Relaxed structures from a DFT study of an ordered monolayer of the phosphonic acid C12H24F3O3P (R-PO(OH)2 → RPO3H* + ½ H2, R = 12,12,12-trifluorododecyl) on bare W(110)

They can include metastable forms, forms that only their symmetry keeps from distorting, and reference structures, such as a clean host or a free molecule. Many lattices were held, and may come from another functional. Learned potentials proposed many of the starting structures, and made any amorphous part.

A slab (12 C, 3 F, 23 H, 3 O, 1 P and 12 W atoms), relaxed in rev-vdW-DF2 with the first 6 atoms held:
54
Lattice="0.9126 5.1624 0 -3.6504 2.5812 0 0 0 42" pbc="T T F"
W -1.825 1.291 1
W -2.738 3.872 1
W 0 3.872 1
W 0 0 3.235
W -0.913 2.581 3.235
W -1.825 5.162 3.235
W -1.826 1.291 5.475
W -2.74 3.87 5.486
W -0.002 3.869 5.491
W -0.907 2.584 7.723
W -1.825 5.169 7.677
W 0.905 5.157 7.666
O -0.87 2.756 9.888
O -1.701 5.202 9.917
O 0.778 4.83 10.03
H -2.161 6.677 10.109
P -0.671 4.181 10.399
C -0.659 4.107 12.204
H -1.882 2.332 12.303
H 0.3 3.635 12.488
H -2.785 3.823 12.574
H -0.628 5.143 12.587
C -1.828 3.316 12.804
C -1.666 3.118 14.313
H -1.944 6.478 14.411
H -0.69 2.629 14.504
H -0.101 0.205 14.812
H -1.61 4.103 14.817
C -2.775 2.281 14.95
C -2.543 2.004 16.436
H -2.854 5.383 16.522
H -1.572 1.485 16.56
H -2.44 2.964 16.979
H -0.053 4.278 16.985
C -2.735 6.331 17.084
H -0.072 1.665 18.643
H -1.504 5.481 18.648
C -2.471 6.015 18.556
H -2.343 6.962 19.118
C 0.078 2.602 19.215
H -0.883 3.149 19.151
C 0.385 2.271 20.676
H -2.325 4.272 20.729
H -0.001 5.703 20.841
H -3.073 5.787 21.231
H -1.674 2.065 21.32
C -0.731 1.491 21.376
C -0.385 1.201 22.84
H -3.097 3.216 22.916
F -0.793 4.365 22.921
H -0.248 2.133 23.409
C -0.521 5.562 23.56
F -1.729 6.215 23.627
F -0.171 5.255 24.833

A slab (12 C, 3 F, 23 H, 3 O, 1 P and 12 W atoms), relaxed in rev-vdW-DF2 with the first 6 atoms held:
54
Lattice="0.9126 5.1624 0 -3.6504 2.5812 0 0 0 42" pbc="T T F"
W -1.825 1.291 1
W -2.738 3.872 1
W 0 3.872 1
W 0 0 3.235
W -0.913 2.581 3.235
W -1.825 5.162 3.235
W -1.823 1.292 5.473
W -2.739 3.869 5.484
W -0.001 3.87 5.491
W -0.911 2.588 7.726
W -1.818 5.168 7.675
W -2.738 7.739 7.663
O -0.759 2.672 9.902
O -1.825 5.292 9.884
O 0.638 4.915 10.064
H -0.301 5.326 10.114
P 0.525 3.326 10.402
C 0.553 3.218 12.204
H -0.943 6.048 12.323
H -3.166 4.72 12.433
H -0.371 3.683 12.595
H -2.765 2.344 12.699
C -1.847 6.41 12.848
C -1.739 6.073 14.336
H -0.501 1.106 14.444
H -1.758 4.971 14.456
H -1.378 2.564 14.926
H -2.635 6.446 14.87
C -1.391 1.458 15.002
C -1.261 1.043 16.468
H -0.368 5.099 16.534
H -2.757 3.805 16.578
H -1.237 6.553 17.03
C 0.005 1.561 17.148
H 0.023 2.669 17.103
C 0.132 1.107 18.602
H -3.542 2.581 18.641
H -1.363 3.853 18.732
H -0.757 1.444 19.171
C -2.254 4.189 19.298
H -2.23 5.297 19.268
C -2.149 3.716 20.747
H -2.186 2.61 20.776
H 0.006 3.819 20.919
H -3.038 4.057 21.311
H -0.829 5.302 21.401
C -0.882 4.201 21.453
C -0.841 3.746 22.914
H -0.819 2.647 22.981
F -2.119 6.53 23.002
H -1.732 4.081 23.465
C 0.359 4.249 23.666
F -0.541 0.45 23.827
F 0.462 3.703 24.905

A slab (12 C, 3 F, 23 H, 3 O, 1 P and 12 W atoms), relaxed in rev-vdW-DF2 with the first 6 atoms held:
54
Lattice="0.9126 5.1624 0 -3.6504 2.5812 0 0 0 42" pbc="T T F"
W -1.825 1.291 1
W -2.738 3.872 1
W 0 3.872 1
W 0 0 3.235
W -0.913 2.581 3.235
W -1.825 5.162 3.235
W -1.821 1.295 5.497
W -2.741 3.87 5.496
W -0.001 3.871 5.459
W -1.827 5.164 7.587
W 0.89 5.152 7.735
W -0.893 2.597 7.76
O -1.019 2.771 9.88
O -2.663 7.636 9.891
H -0.347 5.486 10.594
P -2.246 2.282 10.659
O -1.153 5.919 11.058
H -2.682 4.232 11.845
C -2.442 3.209 12.183
H -0.327 3.497 12.554
H -3.339 2.814 12.694
C -1.237 3.242 13.128
H -1.065 2.24 13.562
H -1.587 5.266 13.77
C -1.449 4.273 14.239
H 0.644 4.538 14.742
H -2.398 4.052 14.766
C -0.315 4.347 15.261
H -1.574 1.248 15.814
H -0.195 3.364 15.758
C -0.544 5.43 16.318
H -1.509 5.241 16.829
H -3.028 3.141 16.855
C -0.344 0.366 17.361
H -0.709 2.429 17.909
H 0.688 4.548 17.865
C -0.593 1.449 18.412
H -1.562 1.256 18.914
H -2.168 4.311 18.972
C -3.142 4.129 19.468
H -3.038 3.151 19.979
H 0.199 3.622 20.009
C 0.253 2.636 20.512
H -0.738 2.475 20.973
H -1.342 5.442 21.159
C -2.335 5.259 21.611
H -2.279 4.273 22.106
H -2.667 7.335 22.209
C -2.632 6.33 22.661
H 0.043 3.569 23.14
F -1.258 1.503 23.274
C -1.612 6.38 23.769
F -1.503 5.193 24.433
F -2.8 2.179 24.686

A slab (12 C, 3 F, 23 H, 3 O, 1 P and 12 W atoms), relaxed in rev-vdW-DF2 with the first 6 atoms held:
54
Lattice="0.9126 5.1624 0 -3.6504 2.5812 0 0 0 42" pbc="T T F"
W -1.825 1.291 1
W -2.738 3.872 1
W 0 3.872 1
W 0 0 3.235
W -0.913 2.581 3.235
W -1.825 5.162 3.235
W -2.736 3.874 5.491
W 0.002 3.874 5.485
W -0.913 6.451 5.473
W -3.646 2.584 7.663
W -0.916 2.572 7.675
W -1.831 5.16 7.726
O -1.035 2.54 9.884
O -1.858 4.99 9.901
H -0.557 1.095 10.117
O -3.507 2.926 10.07
P -2.046 3.563 10.403
C -1.925 3.584 12.205
H -1.44 1.472 12.345
H -0.926 4.009 12.419
H -2.666 4.306 12.594
H -2.203 7.009 12.729
C -2.079 2.209 12.865
C -1.715 2.241 14.35
H -0.679 2.622 14.458
H -0.282 5.308 14.486
H -2.358 2.973 14.878
H -1.944 5.668 14.971
C -0.903 6.042 15.037
C -0.463 6.077 16.501
H -0.338 1.302 16.558
H 0.084 3.986 16.63
H -1.997 1.643 17.057
H -1.566 4.333 17.159
C -0.527 4.717 17.196
C -0.051 4.761 18.647
H -3.576 2.569 18.679
H -3.141 5.255 18.792
H -0.66 5.494 19.212
H -1.14 3.017 19.328
C -0.102 3.407 19.354
C 0.38 3.474 20.802
H -2.239 6.457 20.829
H -2.656 3.988 20.985
H -0.236 4.203 21.362
H -0.681 1.71 21.468
C 0.341 2.123 21.516
C -2.862 4.822 22.975
H -1.817 5.162 23.038
F -2.271 2.516 23.065
H 0.181 2.975 23.525
C -2.938 3.525 23.732
F -0.568 0.482 23.903
F -2.38 3.612 24.968

A slab (24 C, 6 F, 46 H, 6 O, 2 P and 28 W atoms), relaxed in rev-vdW-DF2 with the first 14 atoms held:
112
Lattice="4.563 10.3248 0 -3.6504 2.5812 0 0 0 42" pbc="T T F"
W -1.825 1.291 1
W -2.738 3.872 1
W 0 3.872 1
W -0.913 6.453 1
W 1.825 6.453 1
W 0.913 9.034 1
W 3.65 9.034 1
W 0 0 3.235
W -0.913 2.581 3.235
W -1.825 5.162 3.235
W 0.913 5.162 3.235
W 0 7.744 3.235
W 2.738 7.744 3.235
W 1.825 10.325 3.235
W -2.738 3.873 5.486
W 0.002 3.869 5.457
W -0.914 6.449 5.492
W 1.822 6.452 5.501
W 0.912 9.036 5.475
W 3.65 9.033 5.496
W 2.738 11.614 5.503
W -1.827 5.161 7.606
W -3.641 2.592 7.693
W -0.896 2.6 7.688
W 2.729 7.744 7.663
W 0.007 7.761 7.675
W 1.831 10.329 7.733
W 0.898 5.137 7.755
O -3.511 2.614 9.918
O 0.914 5.345 9.898
O 0.095 7.796 9.858
O 1.864 10.493 9.911
H -0.353 1.465 10.145
O -1.045 2.222 10.092
O 2.541 7.379 10.191
H -0.424 9.194 10.189
P 1.068 6.764 10.437
P 2.061 11.911 10.437
H -1.401 6.542 11.829
H -0.605 5.003 12.15
C 0.737 6.702 12.207
C 2.002 11.89 12.242
H 3.499 9.043 12.297
C -0.637 6.061 12.47
H 0.767 10.136 12.495
H -2.505 2.62 12.571
H 0.769 7.741 12.584
H 2.919 11.392 12.609
H 1.543 6.146 12.717
C 0.746 11.202 12.788
H 0.468 3.427 13.606
C -1.046 6.163 13.939
H -2.395 4.468 13.97
C 1.241 2.96 14.247
H -1.062 7.229 14.243
H 2.126 8.451 14.297
C 0.613 11.324 14.308
H -0.274 5.686 14.574
H 3.053 6.972 14.572
H 4.239 9.814 14.59
C 3.008 8.049 14.833
H 1.511 10.9 14.8
H -1.293 2.951 15.46
C 0.855 3.105 15.719
H -0.498 1.417 15.836
H 0.851 4.18 15.987
C -0.499 2.497 16.084
H 0.659 7.768 16.181
H -2.009 5.226 16.348
C 2.776 8.192 16.335
H 1.649 6.369 16.618
H 2.69 9.267 16.591
C 1.52 7.454 16.804
H 0.007 10.397 16.89
H -2.996 2.514 17.379
C -0.841 2.678 17.563
H 2.38 11.312 17.747
H -0.844 3.76 17.804
C -2.18 2.071 17.982
H -0.882 7.057 18.067
H -0.033 2.237 18.18
C 1.183 7.683 18.276
H 0.996 8.762 18.444
H 0.2 5.798 18.681
C -0.029 6.88 18.752
H 2.059 7.43 18.903
H 3.588 9.868 19.375
C -2.464 2.271 19.47
H -2.449 3.353 19.703
H 0.756 10.915 19.716
C 0.774 11.996 19.938
H 1.189 3.864 20.014
H -1.637 1.832 20.057
C -0.445 7.226 20.181
H -0.723 8.295 20.229
H -1.303 5.312 20.732
C -1.602 6.375 20.705
H 0.425 7.12 20.854
F 1.855 9.378 21.229
C 4.215 9.64 21.438
H -0.41 0.392 21.666
F -0.532 3.211 21.862
F 2.976 7.638 21.942
C 2.957 9.01 21.97
H 1.405 11.819 22.026
C 1.615 4.244 22.103
H 1.223 5.275 22.076
C 0.546 3.376 22.713
H -1.185 6.823 22.806
F -2.663 4.695 22.996
F 2.7 9.373 23.258
F 0.059 3.9 23.871

A slab (24 C, 6 F, 46 H, 6 O, 2 P and 28 W atoms), relaxed in rev-vdW-DF2 with the first 14 atoms held:
112
Lattice="-9.1259 2.5812 0 -0.9126 -5.1624 0 0 0 42" pbc="T T F"
W -2.738 -3.872 1
W -9.126 -1.291 1
W -6.388 -1.291 1
W -3.65 -1.291 1
W -0.913 -1.291 1
W -7.301 1.291 1
W -4.563 1.291 1
W -7.301 -2.581 3.235
W -4.563 -2.581 3.235
W -1.825 -2.581 3.235
W -8.213 0 3.235
W -5.476 0 3.235
W -2.738 0 3.235
W 0 0 3.235
W -2.744 -3.863 5.486
W -9.135 -1.277 5.484
W -6.399 -1.29 5.492
W -3.646 -1.292 5.489
W -0.913 -1.289 5.485
W -7.294 1.28 5.492
W -4.554 1.276 5.482
W -0.913 -5.148 7.601
W -7.322 -2.59 7.639
W -4.582 -2.576 7.641
W -1.813 -2.581 7.746
W -5.46 -0.011 7.705
W -2.707 0.018 7.735
W -8.219 0.018 7.775
H -8.375 -2.507 9.783
O -1.962 -2.754 9.874
O -5.475 -0.015 9.899
O -8.07 0.091 9.947
O -2.636 0.298 9.884
O -4.537 -2.565 10.005
O -7.552 -2.915 10.231
H -4.586 -1.578 10.187
P -3.219 -3.459 10.388
P -6.744 0.644 10.469
H -1.111 -0.265 11.935
H -6.14 -1.598 12.11
C -3.071 -3.528 12.191
C -6.628 0.521 12.265
H -2.296 -2.789 12.454
H -5.68 1.037 12.502
H -4.013 -3.197 12.659
H -2.669 -0.399 12.738
C -1.761 0.229 12.681
H -7.435 1.129 12.71
C -6.605 -0.906 12.835
H -7.641 -1.27 12.969
H -0.343 -1.781 13.799
H -0.989 -4.382 13.91
H -4.788 -0.644 13.96
C -1.044 0.253 14.031
H -5.522 -3.103 14.062
C -5.832 -0.964 14.157
C -0.798 -1.148 14.588
H -2.535 -4.315 14.766
C -5.809 -2.343 14.813
H -1.77 -1.622 14.828
H -6.243 -0.221 14.869
H -6.83 -2.621 15.14
H -3.83 -2.138 15.649
H -8.483 -0.676 15.64
H -8.035 1.823 15.563
H -3.598 0.594 15.836
C -9.029 1.411 15.826
C -4.842 -2.435 15.993
C -8.859 0.013 16.421
C -4.767 -3.827 16.618
H -0.316 -0.49 16.596
H -0.726 -2.962 16.715
H -5.124 -1.695 16.767
H -4.857 1.043 16.989
H -6.919 0.336 17.323
H -2.759 -3.611 17.394
H -7.444 -2.136 17.497
H -2.437 -0.885 17.6
C -7.922 -0.025 17.627
C -3.758 -3.924 17.761
C -7.796 -1.411 18.257
C -2.745 -0.157 18.376
H -8.28 0.692 18.392
H -4.028 -3.196 18.55
H -8.8 -1.76 18.567
H -3.751 -0.478 18.712
H -5.847 -1.128 19.166
H -0.767 0.069 19.238
H -6.351 -3.547 19.462
H -1.316 -2.34 19.528
C -6.866 -1.437 19.469
C -1.786 -0.219 19.563
C -6.807 -2.808 20.145
C -1.741 -1.597 20.227
H -7.207 -0.686 20.203
H -7.836 -3.156 20.344
H -2.092 0.532 20.312
H -2.772 -1.925 20.448
H -4.994 -2.421 21.309
F -9.412 -1.3 21.418
F -4.421 0.11 21.366
H -9.018 1.313 21.356
C -6.031 -2.764 21.463
C -0.935 -1.581 21.529
C -0.883 -2.918 22.213
H -6.501 -2.063 22.17
H -1.371 -0.868 22.247
C -5.042 1.065 22.152
F -6.283 0.557 22.449
F -2.131 -3.401 22.519
F -4.341 1.118 23.316
F -9.298 -0.305 23.372

A slab (24 C, 6 F, 46 H, 6 O, 2 P and 28 W atoms), relaxed in rev-vdW-DF2 with the first 14 atoms held:
112
Lattice="4.563 10.3248 0 -3.6504 2.5812 0 0 0 42" pbc="T T F"
W -1.825 1.291 1
W -2.738 3.872 1
W 0 3.872 1
W -0.913 6.453 1
W 1.825 6.453 1
W 0.913 9.034 1
W 3.65 9.034 1
W 0 0 3.235
W -0.913 2.581 3.235
W -1.825 5.162 3.235
W 0.913 5.162 3.235
W 0 7.744 3.235
W 2.738 7.744 3.235
W 1.825 10.325 3.235
W -2.728 3.866 5.483
W -0.001 3.879 5.488
W -0.916 6.463 5.496
W 1.824 6.464 5.505
W 0.907 9.027 5.505
W 3.65 9.031 5.471
W 2.739 11.61 5.463
W 1.878 10.345 7.619
W 0.933 12.865 7.619
W -0.946 2.556 7.683
W -1.858 5.106 7.655
W 0.863 5.176 7.703
W -0.021 7.754 7.744
W 2.756 7.79 7.742
O 0.492 2.493 9.464
O 0.546 5.046 9.845
O 2.954 7.745 9.906
O -0.1 7.828 9.954
P 0.592 3.663 10.5
H 2.134 8.901 10.589
P -0.031 9.179 10.697
H -0.954 6.593 10.753
O 1.472 9.534 11.045
H -1.635 3.365 11.129
O -1.686 6.119 11.274
H -0.469 1.172 11.674
C -0.692 3.335 11.705
H 1.679 6.347 11.929
C 2.721 6.526 12.254
C -0.536 1.986 12.42
H -0.727 4.172 12.421
H 2.743 7.545 12.683
H -0.187 7.128 12.782
H 1.919 11.981 12.758
H 0.408 1.977 12.997
C -0.507 8.052 13.286
C -1.715 1.721 13.357
H 3.106 9.907 13.503
H 1.077 4.966 13.594
H 0.364 8.41 13.862
H -1.842 2.586 14.04
C 1.976 5.127 14.217
C 3.009 10.774 14.185
H -1.218 5.61 14.4
H 0.904 10.47 14.574
H -0.607 0.499 14.758
H 1.742 5.995 14.865
C -1.457 6.46 15.069
C 1.848 10.538 15.149
H 0.09 3.416 15.256
H 2.163 8.406 15.363
H -0.573 6.59 15.723
H 1.731 11.423 15.806
C 0.972 3.524 15.917
C 2.016 9.29 16.015
H -2.302 3.979 16.071
H -0.092 8.937 16.349
H 0.735 4.371 16.592
H 2.945 9.379 16.61
C -2.51 4.833 16.746
C 0.833 9.037 16.948
H -0.969 1.821 16.976
H 1.195 6.915 17.192
H -1.614 4.928 17.39
C -0.074 1.933 17.618
H 0.675 9.925 17.591
C 1 7.799 17.83
H 1.173 12.708 17.825
H -1.111 7.4 18.083
H -0.286 2.798 18.276
C 0.104 0.683 18.48
H 1.903 7.915 18.461
C -0.214 7.53 18.718
H 2.568 10.595 18.824
H 0.13 5.411 18.992
H -2.623 3.361 19.077
H -0.414 8.419 19.344
C 3.489 10.747 19.419
C -0.043 6.306 19.618
H 0.236 11.22 19.736
H -2.173 5.917 19.912
H -1.251 1.322 20.036
H 0.854 6.431 20.246
C 3.707 9.546 20.342
C -1.263 6.082 20.512
F -0.879 3.727 20.735
H 1.584 9.162 20.681
H 0.964 12.293 20.948
H -1.446 6.959 21.155
C 2.507 9.323 21.263
C -1.123 4.9 21.434
F 2.847 6.962 21.476
H 2.336 10.203 21.905
F -2.253 4.675 22.162
C 2.65 8.14 22.183
F -0.091 5.04 22.314
F 1.546 7.941 22.95
F 0.068 10.837 23.025

A slab (12 C, 3 F, 23 H, 3 O, 1 P and 16 W atoms), relaxed in rev-vdW-DF2 with the first 8 atoms held:
58
Lattice="-5.4756 0 0 -0.9126 -5.1624 0 0 0 42" pbc="T T F"
W -5.476 -3.872 1
W -2.738 -3.872 1
W -3.65 -1.291 1
W -0.913 -1.291 1
W -4.563 -2.581 3.235
W -1.825 -2.581 3.235
W -2.738 0 3.235
W 0 0 3.235
W -5.464 -3.883 5.484
W -2.743 -3.865 5.486
W -3.656 -1.286 5.489
W -0.911 -1.289 5.496
W -1.819 -2.589 7.599
W -0.932 -5.134 7.661
W -4.553 -2.588 7.736
W -2.741 -0.021 7.746
O -4.48 -2.416 9.875
O -2.868 -0.304 9.951
O -5.377 -0.02 10.166
H -0.823 -0.384 10.272
P -4.125 -1.04 10.441
H -3.159 -3.283 11.853
H -1.904 -2.061 12.06
C -3.936 -1.296 12.218
C -2.884 -2.396 12.453
H -4.914 -1.606 12.629
H -3.655 -0.343 12.7
H -2.037 -4.794 13.483
H -0.742 -3.621 13.741
C -2.737 -2.795 13.92
C -1.737 -3.935 14.117
H -3.725 -3.106 14.315
H -2.431 -1.92 14.527
H -5.468 -1.226 15.128
H -4.181 -0.055 15.443
C -1.617 -4.392 15.57
C -5.189 -0.374 15.779
H -2.616 -4.707 15.935
H -1.324 -3.531 16.204
H -4.376 -2.838 16.808
H -3.112 -1.653 17.162
C -5.12 -0.845 17.23
C -4.126 -1.982 17.467
H -0.652 -1.17 17.556
H -5.77 -5.152 17.883
H -3.347 -4.456 18.593
H -2.08 -3.24 18.833
C -4.094 -2.447 18.923
C -3.078 -3.56 19.181
H -5.1 -2.792 19.221
H -3.865 -1.584 19.573
F -1.443 -1.03 20.287
F -6.23 -4.724 20.608
C -3.008 -3.919 20.668
C -2.048 -5.034 20.967
H -3.992 -4.234 21.046
H -2.684 -3.051 21.265
F -1.104 -0.199 22.29

A slab (12 C, 3 F, 23 H, 3 O, 1 P and 16 W atoms), relaxed in rev-vdW-DF2 with the first 8 atoms held:
58
Lattice="3.6504 5.1624 0 -3.6504 2.5812 0 0 0 42" pbc="T T F"
W -1.825 1.291 1
W 0.913 1.291 1
W 0 3.872 1
W 2.738 3.872 1
W 0 0 3.235
W -0.913 2.581 3.235
W 1.825 2.581 3.235
W 0.913 5.162 3.235
W -1.821 1.299 5.514
W 0.905 1.281 5.513
W 0.005 3.874 5.469
W 2.733 3.871 5.465
W 1.834 2.598 7.627
W 0.906 5.15 7.613
W -0.877 2.616 7.737
W 3.617 5.127 7.776
O -3.53 2.511 9.893
O -0.969 2.653 9.905
H 0.437 2.412 10.5
P -2.285 3.031 10.617
O 1.344 2.03 10.784
H 1.784 5.447 11.623
H 0.101 5.795 12.042
C -2.232 2.336 12.274
C 1.146 5.99 12.346
H -1.235 2.58 12.684
H -2.967 2.891 12.884
H 1.352 3.377 13.213
C 1.399 5.474 13.766
H -0.159 3.993 13.907
C 0.943 4.036 14.004
H 2.478 5.561 14.001
H 0.885 6.136 14.492
H -2.528 3.99 14.916
C 1.35 3.511 15.382
H 2.455 3.499 15.456
H -0.301 2.142 15.673
C 0.807 2.12 15.705
H 1.005 4.222 16.159
H -2.693 2.075 16.67
H -1.279 4.122 17.082
C -2.385 4.183 17.067
C -2.968 2.821 17.441
H 3.226 5.458 17.427
H 0.994 2.338 17.847
H 0.858 5.38 18.459
C -2.495 2.337 18.812
H -1.39 2.284 18.819
C 0.578 6.141 19.212
H -0.525 6.181 19.217
H -2.757 3.093 19.577
F 0.75 3.379 20.135
H 2.185 5.611 20.586
C 1.086 5.706 20.589
C 0.531 4.384 21.055
F -0.819 4.416 21.261
H 0.829 6.451 21.361
F 1.101 3.978 22.226

A slab (12 C, 3 F, 23 H, 3 O, 1 P and 16 W atoms), relaxed in rev-vdW-DF2 with the first 8 atoms held:
58
Lattice="3.6504 5.1624 0 -3.6504 2.5812 0 0 0 42" pbc="T T F"
W -1.825 1.291 1
W 0.913 1.291 1
W 0 3.872 1
W 2.738 3.872 1
W 0 0 3.235
W -0.913 2.581 3.235
W 1.825 2.581 3.235
W 0.913 5.162 3.235
W 0.917 1.299 5.514
W -0.007 3.861 5.513
W -0.908 6.455 5.467
W 1.822 6.451 5.465
W 0.923 5.178 7.618
W -0.003 7.729 7.612
W -1.787 5.201 7.743
W -0.946 2.542 7.779
O -0.795 2.48 9.894
O 1.764 2.648 9.907
H -0.496 4.944 10.535
P 0.445 2.984 10.64
O 0.388 4.553 10.872
H -2.788 2.771 11.6
H 2.834 5.71 12.034
C 0.233 0.733 12.331
C 0.517 2.241 12.274
H 1.523 2.467 12.674
H -0.202 2.789 12.908
H 0.418 5.856 13.203
C -3.157 2.792 13.747
H 2.57 3.911 13.909
H -2.075 2.866 13.97
C 0.024 6.522 13.994
H -0.004 0.881 14.478
H 0.199 3.898 14.908
C 0.438 5.999 15.371
H 1.543 5.98 15.437
H -1.218 4.638 15.67
C -0.11 4.611 15.698
H 0.102 6.713 16.15
H 0.046 1.983 16.654
H 1.458 4.031 17.071
C 0.351 4.091 17.059
C -0.231 2.727 17.428
H -1.338 2.783 17.412
H 0.08 4.826 17.839
H -0.059 0.122 18.42
C 0.237 2.235 18.797
H 1.342 2.18 18.808
C -0.343 0.873 19.18
H 2.204 6.078 19.176
H -0.028 2.984 19.567
F -0.189 5.843 20.058
C 0.151 0.416 20.554
H -2.4 2.897 20.56
C -0.417 6.834 20.992
F 1.881 4.288 21.175
H -0.109 1.15 21.336
F 0.133 6.406 22.164
